Relaxed structures from a DFT study of an adlayer of CH3CH(CH2)CH3 on Al/Ni-terminated NiAl(110)

They can include metastable forms and reference structures, such as a clean host or a free molecule. Learned potentials proposed many of the starting structures, and made any amorphous part.

A slab (Al32C32H72Ni32), relaxed in rev-vdW-DF2 with the first 32 atoms held:
168
Lattice="9.9787 0 0 -3.3262 9.408 0 0 0 25" pbc="T T F"
Ni 0 0 6
Al 2.495 0 6
Ni 4.989 0 6
Al 7.484 0 6
Al -0.832 2.352 6
Ni 1.663 2.352 6
Al 4.158 2.352 6
Ni 6.652 2.352 6
Ni -1.663 4.704 6
Al 0.832 4.704 6
Ni 3.326 4.704 6
Al 5.821 4.704 6
Al -2.495 7.056 6
Ni 0 7.056 6
Al 2.495 7.056 6
Ni 4.989 7.056 6
Al 0.832 1.176 8.037
Ni 3.326 1.176 8.037
Al 5.821 1.176 8.037
Ni 8.316 1.176 8.037
Ni 0 3.528 8.037
Al 2.495 3.528 8.037
Ni 4.989 3.528 8.037
Al 7.484 3.528 8.037
Al -0.832 5.88 8.037
Ni 1.663 5.88 8.037
Al 4.158 5.88 8.037
Ni 6.653 5.88 8.037
Ni -1.663 8.232 8.037
Al 0.832 8.232 8.037
Ni 3.326 8.232 8.037
Al 5.821 8.232 8.037
Al -0.818 2.34 10.012
Ni 1.694 2.35 9.965
Al 4.163 2.384 9.957
Ni -1.656 4.699 9.973
Al 0.8 4.7 9.999
Ni 3.328 4.787 10.013
Ni -0.051 7.008 10.041
Ni 4.962 7.034 9.954
Al -0.805 9.371 9.98
Ni 5.01 0.067 10.064
Al 5.84 4.722 10.1
Ni 6.629 9.294 10.075
Ni 6.663 2.314 10.194
Al 2.459 7.171 10.22
Al 4.174 9.363 10.205
Al 7.433 6.966 10.32
Ni 3.3 1.225 11.847
Ni 4.952 3.383 11.871
Ni 0.09 3.51 11.909
Ni 1.63 5.714 11.926
Ni -1.503 8.389 11.949
Al 0.827 1.174 11.99
Ni 8.355 1.404 11.969
Al 2.524 3.491 12.111
Al 7.563 3.781 12.101
Al 4.122 5.813 12.092
Ni 0.867 8.191 12.102
Ni -0.84 5.888 12.155
Al 5.692 1.005 12.367
H 8.271 0.118 13.321
H 5.845 6.923 13.633
C 4.768 6.694 13.741
H 4.258 7.667 13.661
Al 2.98 0.029 13.824
C 7.864 4.931 13.782
H -1.464 5.89 13.808
H 6.875 5.381 13.934
Al 0.935 6.691 13.914
H 0.048 3.173 14.086
C 8.397 0.512 14.374
C 5.961 1.16 14.39
H 8.762 1.547 14.367
H 6.079 2.247 14.545
H 3.826 4.041 14.575
H 5.571 4.219 14.707
H 5.86 9.283 14.802
H 4.994 0.937 14.887
H 7.686 3.153 14.951
C -0.247 3.688 15.025
C 8.266 4.088 15.01
C 7.069 0.407 15.118
H 0.413 4.562 15.117
C 4.443 6.066 15.107
H 3.458 8.749 15.142
H 1.119 0.825 15.156
C 4.622 4.543 15.152
H 3.368 6.242 15.281
H 2.475 1.919 15.375
C 2.181 0.852 15.474
H -0.024 3.014 15.867
C 0.98 7 15.916
H 6.261 6.919 15.986
H 0.105 7.675 16.017
H 1.853 7.68 16.015
H 4.582 4.148 16.181
C 5.198 6.784 16.24
H 2.259 4.495 16.317
C 7.867 4.75 16.333
H -1.794 5.805 16.367
H 4.776 7.779 16.42
H 6.783 4.732 16.474
C 7.256 0.882 16.567
H 7.443 1.966 16.604
H 4.436 0.259 17.022
C 2.273 0.446 16.952
H 8.109 0.381 17.047
H -1.199 8.761 17.038
H 0.042 5.44 17.061
C 0.948 6.05 17.136
H 6.368 0.682 17.182
H 8.319 4.228 17.192
C 2.12 5.08 17.237
H 5.149 6.234 17.194
H 0.165 0.809 17.425
H 3.831 1.885 17.418
C 3.636 0.804 17.537
H 3.06 5.609 17.457
C 1.163 1.101 17.785
H 1.233 2.2 17.759
H 1.944 4.371 18.062
C 0.837 6.84 18.447
H -0.067 7.467 18.474
H 3.695 0.562 18.61
H 1.712 7.498 18.582
H 8.473 2.399 18.696
H 6.402 3.88 18.718
H 1.278 0.797 18.847
H 4.603 8.599 18.899
H 0.795 6.156 19.311
H 6.106 7.794 19.354
H 3.559 3.244 19.695
C 8.599 2.447 19.794
C 6.637 4.075 19.776
H 7.345 4.922 19.81
C 5.266 8.395 19.759
H -0.646 3.257 19.981
H 6.538 2.001 20.295
H 5.708 4.383 20.281
H 4.123 6.629 20.274
Al 9.349 0.714 20.39
C 7.252 2.837 20.438
H 2.426 4.519 20.447
H 2.621 8.643 20.479
C 2.971 3.578 20.553
C 4.49 7.542 20.785
H 4.251 1.319 20.959
C 3.263 8.297 21.305
H 0.564 0.681 21.46
H 6.273 6.566 21.587
C 2.928 2.871 21.69
C 3.676 1.58 21.858
C 7.412 3.062 21.945
C 5.375 7.09 21.947
H 3.567 9.188 21.885
H 2.651 7.668 21.971
H 2.977 0.756 22.078
H 8.131 3.876 22.137
H 6.455 3.338 22.415
H 7.792 2.163 22.461
H 5.713 7.951 22.547
H 4.831 6.406 22.618
H 4.375 1.639 22.71
H 1.609 4.271 22.684
C 2.119 3.317 22.873
H 1.359 2.558 23.124
H 2.757 3.432 23.765
